Relaxed crystal structures

CaY3N3 (Pm-3m), relaxed in r2SCAN:
{"group": "Pm-3m", "cell": {"a": 4.908}, "sites": [["Y", "3c", 0, 0.5, 0.5], ["Ca", "1a", 0, 0, 0], ["N", "3d", 0.5, 0, 0]]}

Y4N3 (Pm-3m), relaxed in r2SCAN:
{"group": "Pm-3m", "cell": {"a": 4.899}, "sites": [["Y", "3c", 0, 0.5, 0.5], ["Y", "1a", 0, 0, 0], ["N", "3d", 0.5, 0, 0]]}

LuSc3N4 (Pm-3m), relaxed in r2SCAN:
{"group": "Pm-3m", "cell": {"a": 4.563}, "sites": [["Sc", "3c", 0, 0.5, 0.5], ["Lu", "1a", 0, 0, 0], ["N", "1b", 0.5, 0.5, 0.5], ["N", "3d", 0.5, 0, 0]]}
